Relaxed structures from a DFT study of ScBr adsorbed on Al/Sc-terminated Al3Sc(111) precovered with 12.1 N per nm²

They can include metastable forms and reference structures, such as a clean host or a free molecule. Learned potentials proposed many of the starting structures, and made any amorphous part.

A slab (Al48BrN14Sc17), relaxed in rev-vdW-DF2 with the first 32 atoms held:
80
Lattice="11.5808 0 0 -5.7904 10.0292 0 0 0 25" pbc="T T F"
Sc 0 0 6
Al 2.895 0 6
Sc 5.79 0 6
Al 8.686 0 6
Al -1.448 2.507 6
Al 1.448 2.507 6
Al 4.343 2.507 6
Al 7.238 2.507 6
Sc -2.895 5.015 6
Al 0 5.015 6
Sc 2.895 5.015 6
Al 5.79 5.015 6
Al -4.343 7.522 6
Al -1.448 7.522 6
Al 1.448 7.522 6
Al 4.343 7.522 6
Al 1.448 0.836 8.364
Al 4.343 0.836 8.364
Al 7.238 0.836 8.364
Al 10.133 0.836 8.364
Sc 0 3.343 8.364
Al 2.895 3.343 8.364
Sc 5.79 3.343 8.364
Al 8.686 3.343 8.364
Al -1.448 5.85 8.364
Al 1.448 5.85 8.364
Al 4.343 5.85 8.364
Al 7.238 5.85 8.364
Sc -2.895 8.358 8.364
Al 0 8.358 8.364
Sc 2.895 8.358 8.364
Al 5.79 8.358 8.364
Al -0.057 1.755 10.666
Al 4.267 4.088 10.744
Al 7.195 4.133 10.694
Al -1.44 4.261 10.741
Al -2.858 6.757 10.691
Al -4.349 9.104 10.655
Al -1.462 9.199 10.681
Al 1.449 9.229 10.709
Sc 2.744 1.622 10.827
Sc 8.667 1.747 10.816
Al 1.417 4.244 10.759
Sc 0.015 6.737 10.794
Al 2.93 6.662 10.766
Al 4.371 9.168 10.86
Al 5.7 1.597 11.039
Sc 5.856 6.571 10.972
N 4.384 9.15 12.815
N 5.696 1.593 13
N 8.721 1.726 13.023
Sc 8.397 5.232 13.028
Sc 0.348 0.159 13.074
Al 1.23 2.797 13.097
N 2.531 1.444 13.301
Al 4.106 2.445 13.259
Al -1.323 2.657 13.254
Sc 2.787 5.146 13.316
Al 2.816 9.963 13.255
N 5.997 6.485 13.412
Al 4.395 7.437 13.4
Al -0.119 5.17 13.476
Sc -0.149 9.556 13.453
Al 7.168 2.475 13.577
N 0.048 6.905 14.08
N 4.128 3.961 14.189
N -1.569 4.244 14.167
Al 5.658 4.843 14.204
Al 7.18 7.551 14.326
N 1.604 9.421 14.435
Al 2.743 0.044 14.509
N 3.158 6.733 14.471
N 7.234 4.005 14.577
Al 1.646 7.643 14.574
N -2.99 6.526 14.741
N -4.646 9.267 14.656
N -1.532 9.266 14.896
Al -1.434 7.47 15.075
Sc -2.737 4.753 15.708
Br -1.135 6.28 17.336

A slab (Al48BrN14Sc17), relaxed in rev-vdW-DF2 with the first 32 atoms held:
80
Lattice="11.5808 0 0 -5.7904 10.0292 0 0 0 25" pbc="T T F"
Sc 0 0 6
Al 2.895 0 6
Sc 5.79 0 6
Al 8.686 0 6
Al -1.448 2.507 6
Al 1.448 2.507 6
Al 4.343 2.507 6
Al 7.238 2.507 6
Sc -2.895 5.015 6
Al 0 5.015 6
Sc 2.895 5.015 6
Al 5.79 5.015 6
Al -4.343 7.522 6
Al -1.448 7.522 6
Al 1.448 7.522 6
Al 4.343 7.522 6
Al 1.448 0.836 8.364
Al 4.343 0.836 8.364
Al 7.238 0.836 8.364
Al 10.133 0.836 8.364
Sc 0 3.343 8.364
Al 2.895 3.343 8.364
Sc 5.79 3.343 8.364
Al 8.686 3.343 8.364
Al -1.448 5.85 8.364
Al 1.448 5.85 8.364
Al 4.343 5.85 8.364
Al 7.238 5.85 8.364
Sc -2.895 8.358 8.364
Al 0 8.358 8.364
Sc 2.895 8.358 8.364
Al 5.79 8.358 8.364
Al -0.058 1.74 10.629
Al 4.266 4.117 10.727
Al -1.446 4.243 10.741
Al 7.212 4.163 10.743
Al -2.853 6.736 10.706
Sc 0.01 6.709 10.739
Al -4.355 9.113 10.662
Al -1.463 9.183 10.696
Al 1.425 9.216 10.712
Sc 2.737 1.624 10.841
Sc 8.667 1.739 10.81
Al 1.417 4.231 10.764
Al 2.925 6.672 10.765
Al 4.362 9.167 10.868
Al 5.698 1.635 10.976
Sc 5.859 6.601 10.992
N 4.353 9.203 12.822
N 5.676 1.698 12.945
N 8.728 1.743 13.022
Sc 0.305 0.217 13.07
Al 1.191 2.876 13.1
Al 4.085 2.546 13.21
Al -1.364 2.783 13.21
Sc -3.069 5.326 13.16
N 2.516 1.53 13.262
Sc 2.715 5.244 13.333
Al 2.797 9.997 13.312
Al 7.175 2.606 13.397
Al 4.38 7.5 13.415
Sc -0.149 9.705 13.386
N 6.003 6.591 13.451
N 4.09 4.058 14.141
Al 5.631 4.918 14.136
N -1.61 4.23 14.347
Al 2.725 0.117 14.443
N 1.534 9.403 14.411
N 7.193 4.068 14.475
Al 0.06 4.951 14.501
N 3.129 6.813 14.478
Al 7.146 7.599 14.483
N -4.654 9.346 14.651
N -1.548 9.315 14.782
Al 1.623 7.678 14.855
N -3.032 6.572 15.002
N 0.099 6.693 15.034
Al -1.496 7.56 15.094
Sc 8.627 4.628 15.854
Br -2.329 4.124 18.223

A slab (Al48BrN14Sc17), relaxed in rev-vdW-DF2 with the first 32 atoms held:
80
Lattice="11.5808 0 0 -5.7904 10.0292 0 0 0 25" pbc="T T F"
Sc 0 0 6
Al 2.895 0 6
Sc 5.79 0 6
Al 8.686 0 6
Al -1.448 2.507 6
Al 1.448 2.507 6
Al 4.343 2.507 6
Al 7.238 2.507 6
Sc -2.895 5.015 6
Al 0 5.015 6
Sc 2.895 5.015 6
Al 5.79 5.015 6
Al -4.343 7.522 6
Al -1.448 7.522 6
Al 1.448 7.522 6
Al 4.343 7.522 6
Al 1.448 0.836 8.364
Al 4.343 0.836 8.364
Al 7.238 0.836 8.364
Al 10.133 0.836 8.364
Sc 0 3.343 8.364
Al 2.895 3.343 8.364
Sc 5.79 3.343 8.364
Al 8.686 3.343 8.364
Al -1.448 5.85 8.364
Al 1.448 5.85 8.364
Al 4.343 5.85 8.364
Al 7.238 5.85 8.364
Sc -2.895 8.358 8.364
Al 0 8.358 8.364
Sc 2.895 8.358 8.364
Al 5.79 8.358 8.364
Al -0.058 1.74 10.629
Al 4.267 4.117 10.726
Al -1.445 4.242 10.742
Al 7.212 4.163 10.743
Al -2.853 6.736 10.706
Sc 0.01 6.709 10.739
Al -4.355 9.113 10.662
Al -1.463 9.183 10.696
Al 1.425 9.217 10.712
Sc 2.737 1.625 10.841
Sc 8.667 1.739 10.81
Al 1.417 4.231 10.763
Al 2.925 6.673 10.765
Al 4.362 9.167 10.868
Al 5.698 1.635 10.975
Sc 5.859 6.601 10.993
N 4.352 9.204 12.821
N 5.675 1.698 12.944
N 8.727 1.744 13.022
Sc 0.305 0.218 13.069
Al 1.191 2.876 13.099
Al 4.084 2.546 13.211
Al -1.365 2.782 13.213
Sc -3.065 5.325 13.16
N 2.516 1.531 13.262
Sc 2.714 5.244 13.333
Al 2.796 9.997 13.312
Al 7.175 2.607 13.395
N 6 6.593 13.449
Al 4.378 7.501 13.414
Sc -0.15 9.705 13.385
N 4.089 4.059 14.141
Al 5.63 4.919 14.133
Al 2.724 0.118 14.443
N -1.61 4.228 14.352
N 1.533 9.403 14.41
N 7.192 4.07 14.472
Al 0.059 4.95 14.503
N 3.128 6.813 14.477
Al 7.146 7.6 14.48
N -4.654 9.346 14.65
N -1.549 9.316 14.782
Al 1.622 7.678 14.854
N -3.032 6.572 14.999
N 0.098 6.693 15.035
Al -1.497 7.56 15.094
Sc 8.622 4.629 15.855
Br -2.386 4.134 18.239

A slab (Al48BrN14Sc17), relaxed in rev-vdW-DF2 with the first 32 atoms held:
80
Lattice="11.5808 0 0 -5.7904 10.0292 0 0 0 25" pbc="T T F"
Sc 0 0 6
Al 2.895 0 6
Sc 5.79 0 6
Al 8.686 0 6
Al -1.448 2.507 6
Al 1.448 2.507 6
Al 4.343 2.507 6
Al 7.238 2.507 6
Sc -2.895 5.015 6
Al 0 5.015 6
Sc 2.895 5.015 6
Al 5.79 5.015 6
Al -4.343 7.522 6
Al -1.448 7.522 6
Al 1.448 7.522 6
Al 4.343 7.522 6
Al 1.448 0.836 8.364
Al 4.343 0.836 8.364
Al 7.238 0.836 8.364
Al 10.133 0.836 8.364
Sc 0 3.343 8.364
Al 2.895 3.343 8.364
Sc 5.79 3.343 8.364
Al 8.686 3.343 8.364
Al -1.448 5.85 8.364
Al 1.448 5.85 8.364
Al 4.343 5.85 8.364
Al 7.238 5.85 8.364
Sc -2.895 8.358 8.364
Al 0 8.358 8.364
Sc 2.895 8.358 8.364
Al 5.79 8.358 8.364
Al -0.062 1.732 10.647
Al -4.318 9.107 10.633
Al -1.373 4.22 10.662
Al 1.45 4.194 10.704
Al 7.206 4.193 10.747
Sc 0.014 6.698 10.73
Al 2.883 6.697 10.704
Al -1.436 9.168 10.717
Sc 2.739 1.581 10.791
Al -2.845 6.719 10.751
Al 1.447 9.235 10.771
Sc 8.685 1.789 10.911
Sc 5.838 6.685 10.887
Al 4.309 9.21 10.902
Al 4.264 4.137 10.995
Al 5.698 1.593 11.067
Sc 0.315 0.176 12.903
N 4.341 9.233 12.915
N 4.297 4.188 13.005
N 5.697 1.58 13.094
Al 1.177 2.779 13.108
Sc -2.666 4.891 13.063
N 5.922 6.758 13.119
N 2.526 1.456 13.19
N 8.754 1.846 13.177
Al 4.091 2.404 13.2
Al -3.975 7.554 13.226
Al 2.75 10.028 13.282
Al 5.878 4.972 13.395
Sc 2.602 5.313 13.363
Sc -0.131 9.574 13.507
Al 4.41 7.585 13.643
Al 7.139 2.486 13.668
Al -1.264 2.427 13.992
Al -3.095 9.877 14.112
N 1.406 4.069 14.348
N 7.116 4.125 14.43
N -2.914 6.531 14.397
N 1.592 9.412 14.505
N 3.163 6.791 14.621
N -1.593 4.077 14.808
Al 0.011 4.987 14.933
N -1.61 9.285 14.854
Al 1.655 7.687 15.007
N 0.089 6.771 15.201
Al -1.581 7.533 15.274
Sc 8.384 5.031 15.752
Br -2.453 6.793 17.62

A slab (Al48N14Sc16), relaxed in rev-vdW-DF2 with the first 32 atoms held:
78
Lattice="11.5808 0 0 -5.7904 10.0292 0 0 0 25" pbc="T T F"
Sc 0 0 6
Al 2.895 0 6
Sc 5.79 0 6
Al 8.686 0 6
Al -1.448 2.507 6
Al 1.448 2.507 6
Al 4.343 2.507 6
Al 7.238 2.507 6
Sc -2.895 5.015 6
Al 0 5.015 6
Sc 2.895 5.015 6
Al 5.79 5.015 6
Al -4.343 7.522 6
Al -1.448 7.522 6
Al 1.448 7.522 6
Al 4.343 7.522 6
Al 1.448 0.836 8.364
Al 4.343 0.836 8.364
Al 7.238 0.836 8.364
Al 10.133 0.836 8.364
Sc 0 3.343 8.364
Al 2.895 3.343 8.364
Sc 5.79 3.343 8.364
Al 8.686 3.343 8.364
Al -1.448 5.85 8.364
Al 1.448 5.85 8.364
Al 4.343 5.85 8.364
Al 7.238 5.85 8.364
Sc -2.895 8.358 8.364
Al 0 8.358 8.364
Sc 2.895 8.358 8.364
Al 5.79 8.358 8.364
Al -0.069 1.75 10.643
Al 1.421 4.192 10.74
Al 7.282 4.221 10.699
Sc 0.025 6.705 10.712
Al 2.887 6.698 10.686
Al -4.293 9.074 10.655
Al -1.437 9.154 10.708
Al 1.467 9.216 10.747
Sc 2.733 1.576 10.793
Al -1.438 4.261 10.762
Al -2.84 6.656 10.781
Sc 8.684 1.756 10.888
Sc 5.83 6.669 10.889
Al 4.344 9.207 10.888
Al 5.694 1.598 11.005
Al 4.259 4.14 10.979
Sc 0.376 0.219 12.885
N 4.41 9.246 12.894
N 5.727 1.59 12.991
N 4.276 4.203 12.957
N 8.749 1.799 13.111
N 5.914 6.708 13.098
N 2.563 1.466 13.163
Al 4.13 2.416 13.177
Al 1.237 2.806 13.215
Al -4.056 7.626 13.257
Al 2.801 10 13.268
Sc 2.599 5.349 13.351
Sc -0.055 9.608 13.423
Al 5.75 4.987 13.647
Al 4.436 7.601 13.62
Al 7.152 2.436 13.706
Sc -2.83 4.939 13.684
Al -1.257 2.459 13.815
Al -3.015 9.881 14.076
N 1.549 4.091 14.436
N 7.039 4.053 14.394
N -2.905 6.791 14.37
N 1.631 9.408 14.484
N 3.204 6.815 14.615
N -1.404 4.002 14.71
N -1.486 9.371 14.806
Al 0.086 4.943 15.015
Al 1.692 7.697 15.043
Al -1.464 7.579 15.05
N 0.143 6.752 15.291
